Relaxed structures from a DFT study of one NH3 molecule in porous organosilicate glass (SiCOH) with two methyl groups to three Si (modelled as Si27C18O45H54)

They can include metastable forms, forms that only their symmetry keeps from distorting, and reference structures, such as a clean host or a free molecule. Many lattices were held, and may come from another functional. Learned potentials proposed many of the starting structures, and made any amorphous part.

A cell of the film with one added NH3 (18 C, 57 H, 1 N, 45 O and 27 Si atoms), relaxed in r2SCAN+rVV10:
148
Lattice="13.1147 -0.3886 -0.0922 -0.3884 13.3201 0.3641 -0.1153 0.3827 12.5071" pbc="T T T"
O 9.839 -0.19 0.013
C 11.535 3.325 0.035
O 3.08 1.002 0.197
H 11.18 9.759 0.231
C 10.297 10.4 0.305
H 12.78 7.971 0.409
Si 10.764 12.177 0.436
N 12.036 7.29 0.566
Si 8.348 -0.18 0.663
O 0.856 5.064 0.671
Si 2 11.024 0.692
H 12.512 6.431 0.843
O 7.998 1.335 1.14
H 11.439 2.99 1.073
Si 2.309 5.628 1.145
H 9.716 10.082 1.178
O 1.664 9.568 1.289
H 11.539 7.619 1.394
H 6.286 3.816 1.617
H 7.963 4.392 1.605
Si 3.089 0.329 1.658
H 3.451 3.527 1.676
O 11.571 12.467 1.825
O 2.011 7.014 1.922
O 2.411 12.054 1.875
C 7.219 3.841 2.189
C 3.169 4.426 2.235
O 4.544 0.543 2.309
H 4.503 8.773 2.305
O 7.979 12.164 2.334
H 6.797 9.357 2.395
Si 7.81 2.138 2.541
Si 2.086 8.525 2.47
O 1.981 1.045 2.586
H 4.078 4.856 2.666
H 2.509 4.112 3.051
H 7.037 4.394 3.116
C 3.768 8.904 3.106
O 12.65 10.501 3.186
O 9.223 2.153 3.34
Si 11.834 11.901 3.308
H 8.253 9.263 3.398
C 7.223 9.635 3.363
Si 5.548 0.254 3.542
O 6.744 1.334 3.487
H 3.848 9.935 3.467
O 0.948 8.667 3.624
Si 7.244 11.456 3.603
O 5.734 12.066 3.745
H 4.043 8.232 3.926
Si 1.191 1.059 3.994
H 11.245 6.233 4.081
H 6.652 9.13 4.146
O 10.458 11.622 4.097
O 12.675 12.967 4.181
O 0.63 2.54 4.323
Si 0.23 9.911 4.365
Si 9.838 1.998 4.838
O 11.249 2.8 4.853
H 9.835 6.99 4.852
O 4.793 0.415 4.953
H 2.7 6.154 4.95
C 10.784 6.478 5.043
O 8.032 11.833 4.977
O 10.152 0.44 5.164
O 2.17 0.623 5.194
O 1.341 10.774 5.168
O 12.226 8.93 5.271
Si 12.766 2.723 5.419
Si 9.581 12.158 5.365
H 10.572 5.532 5.55
O 0.093 4.637 5.825
H 8.473 3.747 5.898
H 3.044 4.715 5.914
Si 3.539 0.231 5.964
C 2.676 5.747 5.967
Si 11.905 7.533 6.046
H 7.73 2.15 6.081
C 8.682 2.691 6.096
H 2.432 8.385 6.342
O 0.221 7.186 6.424
Si 0.954 5.747 6.623
H 3.368 6.32 6.589
H 3.951 9.269 6.574
H 12.629 0.64 6.746
Si 2.003 10.752 6.656
O 3.045 11.991 6.773
C 12.886 1.686 6.941
C 2.916 9.174 6.921
H 9.93 10.243 6.867
C 10.088 11.324 6.919
H 9.102 2.614 7.104
H 11.156 11.487 7.102
H 3.765 2.341 7.216
H 0.784 2.099 7.448
C 3.777 1.273 7.456
O 11.212 7.93 7.459
H 12.207 2.062 7.715
O 0.768 10.955 7.703
H 9.536 11.719 7.778
H 4.736 1.049 7.935
H 2.921 8.859 7.968
H 2.983 1.08 8.186
O 0.964 5.407 8.219
H 4.752 10.239 8.899
H 4.675 7.241 9.026
Si 11.536 7.936 9.058
Si 0.466 10.749 9.277
O 12.324 6.557 9.398
O 12.508 9.191 9.409
H 4.393 5.569 9.528
H 2.554 3.5 9.622
Si 0.543 6.065 9.641
H 4.602 11.863 9.577
H 9.316 7.211 9.767
H 9.455 8.978 9.804
C 4.681 10.802 9.833
C 4.56 6.586 9.896
O -0.127 12.127 9.891
C 9.982 8.043 10.017
O 1.857 10.377 10.002
H 3.953 2.51 10.096
O 1.748 7.01 10.173
H 5.504 6.597 10.449
H 5.612 10.657 10.389
C 3.109 3.094 10.475
O 1.308 0.892 10.703
O 0.257 4.847 10.653
Si 3.239 10.272 10.839
Si 3.168 7.166 10.954
H 6.975 0.264 11.058
H 3.512 3.932 11.055
H 10.217 7.997 11.086
O 3.391 8.732 11.335
Si -0.04 12.931 11.29
Si 2.034 2.076 11.558
O 11.608 12.999 11.696
H 10.954 2.949 11.905
H 9.573 10.605 11.92
H 6.838 11.926 11.986
O 3.114 11.246 12.148
Si 0.064 4.339 12.19
O 0.899 2.949 12.317
O 3.115 6.308 12.336
C 6.6 12.944 12.31
H 10.863 4.644 12.429
O 0.571 11.951 12.434
H 5.591 12.934 12.736

A cell of the film with one added NH3 (18 C, 57 H, 1 N, 45 O and 27 Si atoms), relaxed in r2SCAN+rVV10:
148
Lattice="13.1147 -0.3886 -0.0922 -0.3884 13.3201 0.3641 -0.1153 0.3827 12.5071" pbc="T T T"
O 9.895 -0.133 -0.049
C 11.546 3.262 0.051
O 3.116 1.058 0.164
C 10.424 10.466 0.24
H 11.331 9.852 0.282
Si 10.832 12.253 0.416
Si 8.382 -0.134 0.551
O 0.857 5.04 0.659
Si 2.042 11.078 0.688
H 9.752 10.135 1.04
H 11.484 2.919 1.09
Si 2.281 5.662 1.13
O 8.065 1.344 1.157
O 1.687 9.638 1.299
Si 3.088 0.402 1.632
H 3.501 3.616 1.699
H 6.59 3.953 1.76
H 8.313 4.366 1.816
O 11.591 12.547 1.83
O 1.942 7.06 1.867
O 2.465 12.118 1.859
O 7.95 12.091 2.126
C 3.175 4.507 2.247
O 4.505 0.677 2.338
C 7.508 3.851 2.348
H 4.484 8.709 2.349
H 6.787 9.296 2.362
O 1.924 1.09 2.518
Si 2.054 8.553 2.453
Si 7.923 2.078 2.597
H 4.063 4.976 2.684
H 2.521 4.173 3.059
C 3.735 8.868 3.131
O 12.628 10.553 3.188
H 7.354 4.357 3.306
C 7.208 9.638 3.311
Si 11.831 11.962 3.309
O 9.314 1.895 3.42
H 8.241 9.276 3.371
Si 7.213 11.471 3.437
Si 5.557 0.27 3.492
O 6.76 1.341 3.476
H 3.843 9.897 3.491
O 5.706 12.093 3.536
O 0.902 8.696 3.593
Si 1.213 1.083 3.968
H 3.967 8.19 3.96
H 11.141 6.278 4.065
H 6.639 9.18 4.125
O 10.437 11.697 4.068
O 12.677 13.01 4.201
Si 0.194 9.935 4.347
O 0.681 2.56 4.362
O 7.97 11.94 4.8
O 4.872 0.324 4.946
Si 9.868 1.859 4.948
H 9.758 7.003 4.91
O 11.278 2.652 4.953
H 2.673 6.12 4.955
O 2.252 0.612 5.102
C 10.72 6.499 5.051
O 12.185 8.947 5.245
O 1.312 10.775 5.167
Si 9.498 12.09 5.34
O 10.136 0.319 5.41
Si 12.81 2.685 5.476
H 10.542 5.543 5.553
H 8.47 3.687 5.822
Si 3.585 0.199 5.924
O 0.039 4.63 5.851
H 2.997 4.696 5.945
C 2.637 5.73 5.978
Si 11.873 7.549 6.022
H 7.73 2.106 6.13
C 8.679 2.652 6.113
H 2.389 8.388 6.318
O 0.188 7.194 6.378
H 9.619 9.945 6.505
Si 0.91 5.756 6.618
H 3.326 6.31 6.596
H 3.9 9.242 6.67
Si 1.972 10.756 6.653
H 12.858 0.602 6.805
C 9.826 10.987 6.765
O 3.041 11.971 6.756
C 2.844 9.158 6.945
C -0.088 2.056 7.092
H 9.082 2.672 7.132
H 10.883 11.04 7.054
H 3.822 2.322 7.156
C 3.82 1.257 7.407
H 0.92 2.166 7.507
O 11.213 7.947 7.451
H 9.219 11.259 7.634
O 0.742 11.008 7.698
H 12.319 1.98 7.777
H 4.775 1.026 7.892
H 2.776 8.82 7.984
H 9.728 0.258 8.138
H 3.022 1.078 8.136
O 0.905 5.451 8.219
H 4.74 10.226 8.879
H 4.642 7.303 9.017
Si 11.528 7.985 9.045
Si 0.458 10.798 9.274
H 10.473 12.734 9.312
O 12.283 6.602 9.439
O 12.509 9.228 9.399
N 9.524 13.101 9.385
H 4.363 5.621 9.489
H 2.582 3.577 9.598
Si 0.502 6.097 9.649
H 4.648 11.856 9.554
H 9.285 7.305 9.739
H 9.445 9.07 9.716
H 9.949 0.491 9.751
C 4.691 10.793 9.813
C 4.528 6.631 9.875
O -0.158 12.166 9.895
H 3.991 2.59 10.041
C 9.955 8.136 9.976
O 1.855 10.45 9.994
O 1.715 7.033 10.17
C 3.147 3.16 10.439
H 5.473 6.635 10.427
H 5.62 10.619 10.364
O 1.401 0.917 10.629
O 0.207 4.872 10.646
Si 3.24 10.306 10.826
Si 3.138 7.197 10.945
H 7.013 0.649 10.994
H 3.547 3.989 11.032
H 10.134 8.135 11.055
O 3.352 8.763 11.323
Si 0.018 12.995 11.276
Si 2.083 2.115 11.506
H 6.965 12.254 11.576
O 11.697 13.126 11.708
H 9.813 10.67 11.787
H 10.979 2.871 11.929
O 3.147 11.279 12.137
C 6.668 13.166 12.101
O 0.911 2.946 12.249
Si 0.061 4.329 12.178
O 3.095 6.335 12.322
O 0.623 12.022 12.422
H 10.836 4.558 12.464
H 5.659 13.024 12.505

A cell of the film with one added NH3 (18 C, 57 H, 1 N, 45 O and 27 Si atoms), relaxed in r2SCAN+rVV10:
148
Lattice="13.1147 -0.3886 -0.0922 -0.3884 13.3201 0.3641 -0.1153 0.3827 12.5071" pbc="T T T"
O 9.92 -0.13 -0.016
O 3.202 1.042 0.232
C 10.544 10.5 0.252
O 0.92 5.206 0.444
H 11.465 9.915 0.351
Si 10.885 12.299 0.464
Si 8.413 -0.192 0.595
H 11.552 2.989 0.721
Si 2.086 11.11 0.749
Si 2.345 5.733 1.038
H 9.837 10.142 1.009
O 7.988 1.283 1.133
O 1.714 9.655 1.317
H 3.506 3.628 1.493
Si 3.131 0.403 1.707
H 6.264 3.74 1.696
H 7.932 4.344 1.657
O 1.997 7.074 1.869
O 11.588 12.585 1.907
H 12.512 5.21 2.003
O 2.491 12.12 1.952
C 3.139 4.462 2.102
C 7.211 3.767 2.244
H 6.755 9.316 2.156
O 8.057 12.085 2.214
O 4.533 0.659 2.449
Si 7.838 2.068 2.548
Si 2.031 8.563 2.479
H 4.444 8.866 2.489
O 1.949 1.116 2.551
H 3.99 4.878 2.652
H 2.426 4.053 2.824
N 12.04 5.472 2.867
H 8.214 9.155 3.145
C 7.192 9.553 3.131
H 7.044 4.296 3.187
O 12.629 10.559 3.214
O 9.278 2.081 3.299
C 3.662 8.908 3.254
H 11.951 4.625 3.428
H 12.682 6.096 3.355
Si 7.247 11.364 3.428
Si 11.845 11.971 3.372
Si 5.615 0.177 3.547
O 6.829 1.238 3.536
O 0.801 8.641 3.545
O 5.749 12.015 3.51
H 3.7 9.904 3.709
H 6.616 9.033 3.9
Si 1.28 1.047 4.021
H 3.904 8.163 4.018
O 10.473 11.702 4.162
Si 0.089 9.851 4.347
O -0.394 13.394 4.345
H 2.079 5.994 4.394
H 10.344 6.33 4.436
O 0.795 2.514 4.509
Si 9.83 1.939 4.822
O 11.336 2.538 4.799
O 7.976 11.687 4.846
O 4.966 0.161 5.021
O 2.347 0.484 5.081
O 11.994 8.866 5.137
O 9.904 0.382 5.269
O 1.204 10.585 5.263
C 2.329 5.773 5.436
Si 9.46 12.104 5.37
Si 12.777 2.524 5.538
H 2.822 4.795 5.457
C 10.195 6.668 5.467
H 9.306 7.306 5.506
H 8.643 3.904 5.695
H 3.042 6.523 5.788
H 7.759 2.407 6.042
C 8.755 2.86 6.003
O -0.073 4.431 6.11
H 10.011 5.792 6.098
Si 11.661 7.582 6.081
O -0.11 7.052 6.205
Si 3.249 13.349 6.308
H 3.458 8.788 6.402
Si 0.805 5.738 6.462
H 12.749 0.326 6.675
Si 1.9 10.64 6.724
O 3.048 11.788 6.714
H 9.757 10.144 6.819
C 9.871 11.225 6.928
C 12.833 1.374 6.979
H 9.172 2.849 7.015
H 3.822 2.126 7.207
H 1.969 8.232 7.191
C 2.702 9.041 7.152
H 10.909 11.415 7.222
C 3.824 1.059 7.452
H 0.657 1.877 7.625
O 11.369 8.159 7.572
H 12.016 1.583 7.678
H 9.221 11.562 7.743
O 0.717 11.03 7.781
H 4.771 0.836 7.955
O 1.2 5.697 8.042
H 3.192 9.088 8.128
H 3.011 0.871 8.162
H 4.73 10.661 8.838
H 4.886 7.337 9.03
Si 11.695 8.023 9.153
O 12.5 6.631 9.384
Si 0.516 10.869 9.377
Si 0.765 6.189 9.518
H 2.892 3.491 9.598
H 4.612 5.685 9.595
O 12.635 9.263 9.617
H 4.775 12.132 9.814
C 4.755 6.718 9.924
H 9.538 7.13 9.879
H 9.542 8.9 9.911
C 4.771 11.039 9.864
O 1.96 10.602 10.038
O -0.119 12.237 9.968
H 4.218 2.42 10.097
O 1.93 7.139 10.11
C 10.14 8.01 10.128
H 5.718 10.72 10.307
O 0.541 4.874 10.426
C 3.41 3.06 10.461
H 5.683 6.764 10.504
O 1.484 0.966 10.68
Si 3.328 7.314 10.922
Si 3.346 10.447 10.862
H 7.093 0.34 10.972
H 3.857 3.879 11.036
H 10.345 7.991 11.203
O 3.524 8.887 11.274
Si 0.076 13.067 11.342
Si 2.248 2.129 11.533
H 11.207 2.927 11.535
H 10.003 10.68 11.771
H 7.017 11.979 11.79
O 11.771 13.22 11.794
Si 0.248 4.415 11.966
H 10.989 4.615 12.048
O 1.133 3.079 12.221
C 11.588 3.711 12.197
O 3.218 11.342 12.224
C 6.722 12.959 12.177
O 3.236 6.476 12.312
O 0.683 12.082 12.48
H 5.703 12.874 12.571

A cell of the film with one added NH3 (18 C, 57 H, 1 N, 45 O and 27 Si atoms), relaxed in r2SCAN+rVV10:
148
Lattice="13.1147 -0.3886 -0.0922 -0.3884 13.3201 0.3641 -0.1153 0.3827 12.5071" pbc="T T T"
O 9.881 -0.218 -0.066
O 3.106 1.053 0.132
H 10.944 4.145 0.293
H 11.313 9.768 0.345
C 10.404 10.379 0.303
C 11.559 3.241 0.365
Si 10.819 12.17 0.408
Si 8.393 -0.165 0.595
O 0.899 5.01 0.715
Si 2.049 11.041 0.654
O 8.101 1.355 1.093
H 9.758 10.082 1.136
Si 2.331 5.625 1.161
O 1.697 9.611 1.289
H 11.621 2.962 1.423
H 6.363 3.831 1.537
Si 3.129 0.373 1.591
H 8.037 4.417 1.56
H 3.522 3.573 1.775
O 2.492 12.093 1.805
O 11.601 12.489 1.803
O 2.013 7.043 1.865
C 7.285 3.858 2.126
O 4.577 0.622 2.248
O 8.01 12.153 2.244
C 3.222 4.488 2.297
H 4.519 8.756 2.317
H 6.797 9.362 2.327
Si 2.096 8.538 2.445
O 2.002 1.058 2.52
Si 7.882 2.16 2.49
H 4.127 4.954 2.703
H 2.574 4.194 3.13
H 7.082 4.405 3.051
C 3.774 8.89 3.109
O 12.651 10.506 3.179
O 9.274 2.185 3.318
H 8.252 9.266 3.332
C 7.224 9.646 3.293
Si 11.858 11.919 3.29
O 6.802 1.351 3.413
Si 5.592 0.289 3.463
H 3.863 9.917 3.48
Si 7.256 11.469 3.516
O 0.946 8.664 3.591
O 5.751 12.095 3.625
Si 1.241 1.065 3.944
H 4.03 8.206 3.925
H 11.359 6.276 3.973
H 6.649 9.151 4.08
O 10.477 11.653 4.071
O -0.4 13.372 4.242
O 0.702 2.548 4.295
Si 0.25 9.913 4.341
H 9.91 6.971 4.729
Si 9.881 2.016 4.82
O 11.316 2.772 4.805
O 4.863 0.435 4.888
C 10.862 6.47 4.93
O 8.03 11.854 4.894
O 10.146 0.448 5.145
O 2.241 0.603 5.118
O 1.381 10.781 5.112
H 2.816 6.043 5.218
O 12.286 8.926 5.289
Si 9.569 12.174 5.324
Si 12.819 2.68 5.403
H 10.655 5.5 5.392
Si 3.609 0.22 5.893
H 8.591 3.801 5.916
O 0.134 4.588 5.859
Si 11.933 7.504 6.004
H 7.794 2.226 6.084
C 8.764 2.735 6.093
C 2.696 5.687 6.247
H 3.077 4.66 6.284
H 2.375 8.375 6.338
O 0.23 7.146 6.449
H 3.933 9.195 6.537
H 12.815 0.529 6.613
Si 2.051 10.768 6.595
Si 0.918 5.697 6.728
O 3.137 11.97 6.676
H 9.898 10.229 6.789
C 12.922 1.586 6.881
H 3.319 6.302 6.901
C 2.898 9.158 6.891
C 10.028 11.312 6.878
H 9.208 2.619 7.089
H 11.082 11.498 7.117
H 3.832 2.312 7.174
C 3.828 1.242 7.403
O 11.179 7.866 7.399
H 0.768 2.092 7.487
H 12.123 1.83 7.591
O 0.834 11.042 7.647
H 9.425 11.673 7.718
H 4.776 1.002 7.896
H 2.898 8.871 7.947
H 3.017 1.047 8.114
O 0.764 5.36 8.32
H 4.777 10.094 8.883
H 4.528 7.256 8.972
Si 11.501 7.989 8.988
Si 0.498 10.775 9.203
O 12.527 9.215 9.259
H 4.258 5.567 9.421
N 10.659 2.293 9.523
O 12.206 6.614 9.485
H 4.685 11.734 9.53
H 2.446 3.592 9.601
H 9.44 9.169 9.579
H 11.364 3.008 9.701
Si 0.381 6.051 9.736
H 9.241 7.413 9.706
C 4.437 6.569 9.82
C 4.714 10.676 9.807
C 9.928 8.242 9.898
O 1.867 10.368 9.947
O -0.108 12.127 9.857
H 10.983 1.452 10.004
H 3.877 2.615 9.985
H 9.823 2.592 10.024
H 5.4 6.56 10.341
O 1.631 6.937 10.258
C 3.042 3.172 10.419
H 5.63 10.501 10.379
O 1.338 0.905 10.638
O 0.001 4.865 10.761
Si 3.236 10.224 10.802
H 7.015 0.374 11.001
H 3.455 3.997 11.008
Si 3.093 7.12 10.954
H 10.101 8.298 10.976
Si 0.003 12.94 11.248
O 3.317 8.687 11.324
Si 2.025 2.103 11.507
O 11.651 13.009 11.662
H 9.766 10.537 11.876
H 6.827 12.012 11.875
O 3.142 11.223 12.092
C 6.624 13.027 12.233
H 10.933 2.814 12.343
O 0.857 2.917 12.277
Si 0.011 4.306 12.3
O 3.131 6.262 12.334
O 0.621 11.98 12.399
H 5.617 13.036 12.665

A cell of the film with one added NH3 (18 C, 57 H, 1 N, 45 O and 27 Si atoms), relaxed in r2SCAN+rVV10:
148
Lattice="13.1147 -0.3886 -0.0922 -0.3884 13.3201 0.3641 -0.1153 0.3827 12.5071" pbc="T T T"
O 3.038 0.933 0.169
H 5.629 12.482 0.309
O 9.398 12.851 0.333
Si 10.796 12.026 0.44
H 11.46 9.664 0.481
C 10.51 10.208 0.484
O 0.739 5.034 0.591
Si 1.988 10.963 0.655
H 11.362 2.89 0.943
Si 7.927 12.958 1.022
O 8.064 1.181 1.102
Si 2.182 5.581 1.101
O 1.611 9.519 1.246
H 7.696 4.235 1.279
H 6.081 3.512 1.387
H 9.97 9.934 1.398
Si 3.09 0.256 1.627
H 3.29 3.465 1.648
O 2.398 11.985 1.847
O 11.612 12.5 1.777
C 7.018 3.675 1.93
O 1.885 6.962 1.886
O 4.569 0.451 2.238
C 3.024 4.373 2.199
H 4.439 8.663 2.196
O 7.919 12.011 2.345
Si 7.766 2.074 2.426
Si 2.022 8.47 2.42
H 6.689 9.242 2.51
O 2.018 0.977 2.594
H 3.943 4.795 2.62
H 6.8 4.293 2.806
H 2.365 4.077 3.022
C 3.73 8.803 3.019
O 9.15 2.3 3.241
O 12.661 10.512 3.153
Si 11.845 11.909 3.26
O 6.765 1.246 3.425
H 3.844 9.827 3.389
Si 5.542 0.199 3.509
H 8.17 9.141 3.475
C 7.145 9.53 3.461
O 0.917 8.652 3.601
Si 7.204 11.355 3.65
H 4.013 8.115 3.823
O 5.708 11.996 3.809
Si 1.195 1.04 3.979
H 11.225 6.307 4.005
O 10.439 11.627 3.992
O 12.665 12.962 4.169
O 0.639 2.533 4.256
H 6.588 9.051 4.27
Si 0.232 9.917 4.332
Si 9.807 2.058 4.708
O 11.241 2.817 4.703
H 9.822 7.051 4.802
O 4.756 0.446 4.891
H 2.7 6.165 4.905
O 10.081 0.481 4.961
C 10.769 6.528 4.975
O 8.046 11.754 4.988
O 1.368 10.769 5.114
O 2.139 0.623 5.216
Si 12.742 2.743 5.311
O 12.232 8.966 5.263
Si 9.592 12.188 5.268
H 10.553 5.571 5.459
O 0.069 4.66 5.701
H 3.014 4.704 5.844
Si 3.535 0.227 5.937
H 8.52 3.792 5.889
C 2.658 5.739 5.914
H 7.739 2.207 6.01
C 8.705 2.722 6.028
Si 11.896 7.553 6.001
H 2.456 8.374 6.272
O 0.206 7.191 6.379
Si 0.927 5.741 6.543
H 3.974 9.245 6.548
H 3.347 6.292 6.557
Si 2.029 10.739 6.602
H 12.546 0.685 6.67
O 3.071 11.978 6.721
C 10.245 11.489 6.836
H 11.341 11.535 6.836
C 12.815 1.731 6.853
C 2.932 9.155 6.869
H 9.145 2.583 7.021
H 9.965 10.44 6.972
H 3.802 2.319 7.21
C 3.799 1.248 7.438
H 0.706 2.134 7.378
O 11.202 7.92 7.426
H 12.13 2.131 7.609
O 0.79 10.942 7.645
H 9.887 12.07 7.69
H 4.755 1.003 7.913
H 2.911 8.83 7.914
O 0.908 5.349 8.128
H 3.002 1.058 8.166
H 4.769 10.178 8.883
Si 11.559 7.91 9.014
H 4.708 7.158 9.055
Si 0.498 10.721 9.218
H 8.215 11.652 9.24
O 12.313 6.511 9.357
O 12.568 9.137 9.353
H 2.554 3.444 9.602
H 4.426 5.489 9.568
Si 0.524 5.994 9.566
H 4.718 11.778 9.631
H 9.336 7.227 9.742
C 4.734 10.704 9.842
H 9.757 11.573 9.778
O -0.133 12.083 9.833
C 4.567 6.511 9.929
H 9.51 8.989 9.861
O 1.9 10.388 9.935
C 10.025 8.034 10.008
H 3.937 2.438 10.085
O 1.748 6.919 10.084
N 8.783 11.538 10.078
H 5.658 10.479 10.384
C 3.096 3.029 10.458
H 5.49 6.542 10.517
O 0.231 4.768 10.568
H 8.641 12.37 10.649
O 1.243 0.866 10.669
Si 3.252 10.215 10.811
Si 3.131 7.095 10.925
H 3.502 3.86 11.045
H 6.868 0.144 11.099
H 10.256 7.943 11.075
Si -0.062 12.873 11.242
O 3.335 8.665 11.29
Si 2.001 2.024 11.534
O 11.558 12.861 11.64
H 10.953 2.787 11.776
H 6.673 11.791 12.012
Si 0.01 4.28 12.111
H 9.795 10.276 12.132
O 3.119 11.172 12.131
O 0.883 2.917 12.291
H 10.762 4.486 12.253
O 3.023 6.258 12.314
C 6.503 12.818 12.347
C 11.361 3.583 12.406
O 0.583 11.915 12.378

A cell of the film with one added NH3 (18 C, 57 H, 1 N, 45 O and 27 Si atoms), relaxed in r2SCAN+rVV10:
148
Lattice="13.1147 -0.3886 -0.0922 -0.3884 13.3201 0.3641 -0.1153 0.3827 12.5071" pbc="T T T"
O 3.036 0.946 0.174
O 9.391 12.875 0.332
Si 10.777 12.029 0.441
H 11.395 9.654 0.497
C 10.456 10.218 0.491
O 0.772 5.054 0.59
Si 1.993 10.964 0.647
H 11.369 2.934 0.958
Si 7.919 12.967 1.02
O 8.046 1.187 1.107
Si 2.219 5.589 1.103
O 1.645 9.513 1.24
H 6.133 3.537 1.345
H 7.744 4.277 1.371
H 9.902 9.96 1.401
Si 3.092 0.258 1.627
H 3.313 3.458 1.624
O 2.407 11.988 1.835
O 11.603 12.493 1.775
O 1.935 6.963 1.903
C 7.031 3.687 1.954
O 4.571 0.455 2.236
C 3.055 4.362 2.186
H 4.463 8.696 2.226
O 7.917 12.013 2.339
Si 7.764 2.075 2.438
Si 2.049 8.477 2.428
H 6.721 9.222 2.537
O 2.019 0.969 2.599
H 3.979 4.772 2.607
H 6.749 4.269 2.837
H 2.397 4.063 3.008
C 3.746 8.83 3.044
O 12.656 10.506 3.15
O 9.155 2.283 3.248
Si 11.841 11.905 3.258
O 6.761 1.25 3.436
H 3.846 9.857 3.411
Si 5.539 0.2 3.509
H 8.194 9.158 3.517
C 7.165 9.535 3.486
O 0.926 8.655 3.593
Si 7.207 11.363 3.65
O 5.708 11.998 3.802
H 4.031 8.148 3.852
Si 1.194 1.03 3.983
H 11.257 6.294 3.986
O 10.435 11.625 3.994
O 12.661 12.958 4.166
O 0.644 2.525 4.266
H 6.606 9.064 4.299
Si 0.232 9.913 4.327
Si 9.818 2.055 4.715
O 11.25 2.818 4.703
H 9.844 7.024 4.773
O 4.75 0.439 4.889
H 2.712 6.136 4.902
O 10.099 0.481 4.979
C 10.792 6.507 4.954
O 8.043 11.78 4.987
O 1.362 10.77 5.114
O 2.133 0.607 5.221
Si 12.747 2.735 5.32
O 12.236 8.953 5.257
Si 9.593 12.189 5.273
H 10.578 5.546 5.431
O 0.08 4.647 5.72
Si 3.533 0.216 5.939
H 8.532 3.795 5.884
H 3.031 4.695 5.868
C 2.671 5.729 5.918
H 7.755 2.21 6.027
C 8.72 2.727 6.034
Si 11.904 7.536 5.99
H 2.451 8.371 6.251
O 0.218 7.184 6.373
Si 0.941 5.736 6.549
H 3.358 6.296 6.551
H 3.967 9.237 6.551
Si 2.024 10.733 6.601
H 12.563 0.667 6.671
O 3.075 11.966 6.72
C 10.236 11.467 6.834
H 11.331 11.521 6.847
C 12.81 1.717 6.86
C 2.921 9.145 6.862
H 9.961 10.414 6.948
H 9.167 2.599 7.025
H 3.796 2.308 7.212
C 3.796 1.237 7.44
H 0.693 2.138 7.402
O 11.196 7.89 7.411
H 12.105 2.102 7.606
O 0.79 10.942 7.647
H 9.865 12.03 7.695
H 4.754 0.995 7.912
H 2.891 8.807 7.903
O 0.926 5.36 8.137
H 3.002 1.045 8.17
H 4.745 10.182 8.852
H 4.709 7.139 9.032
Si 11.545 7.904 9.001
Si 0.479 10.72 9.216
O 12.514 9.164 9.333
H 8.162 11.636 9.25
O 12.335 6.531 9.362
H 4.622 11.803 9.541
H 2.54 3.444 9.602
H 4.451 5.48 9.586
Si 0.542 6.01 9.573
H 9.338 7.167 9.73
H 9.462 8.934 9.827
C 4.69 10.74 9.792
H 9.709 11.507 9.762
O -0.124 12.091 9.834
C 4.586 6.512 9.921
O 1.864 10.343 9.945
C 10.003 7.997 9.988
H 3.924 2.44 10.087
O 1.769 6.931 10.091
N 8.74 11.514 10.081
H 5.625 10.576 10.336
C 3.083 3.032 10.458
H 5.517 6.565 10.495
O 0.242 4.786 10.575
H 8.64 12.362 10.637
O 1.23 0.868 10.689
Si 3.24 10.219 10.792
Si 3.159 7.104 10.923
H 3.489 3.866 11.042
H 6.871 0.135 11.088
H 10.232 7.927 11.056
O 3.372 8.676 11.28
Si -0.069 12.869 11.251
Si 1.991 2.032 11.542
O 11.545 12.846 11.64
H 10.946 2.849 11.788
H 6.673 11.788 12.021
Si 0.022 4.304 12.121
H 9.741 10.293 12.135
O 3.11 11.187 12.104
O 0.876 2.929 12.3
H 10.786 4.548 12.278
O 3.057 6.273 12.316
C 6.5 12.819 12.344
C 11.37 3.633 12.423
O 0.573 11.906 12.385
H 5.508 12.87 12.806
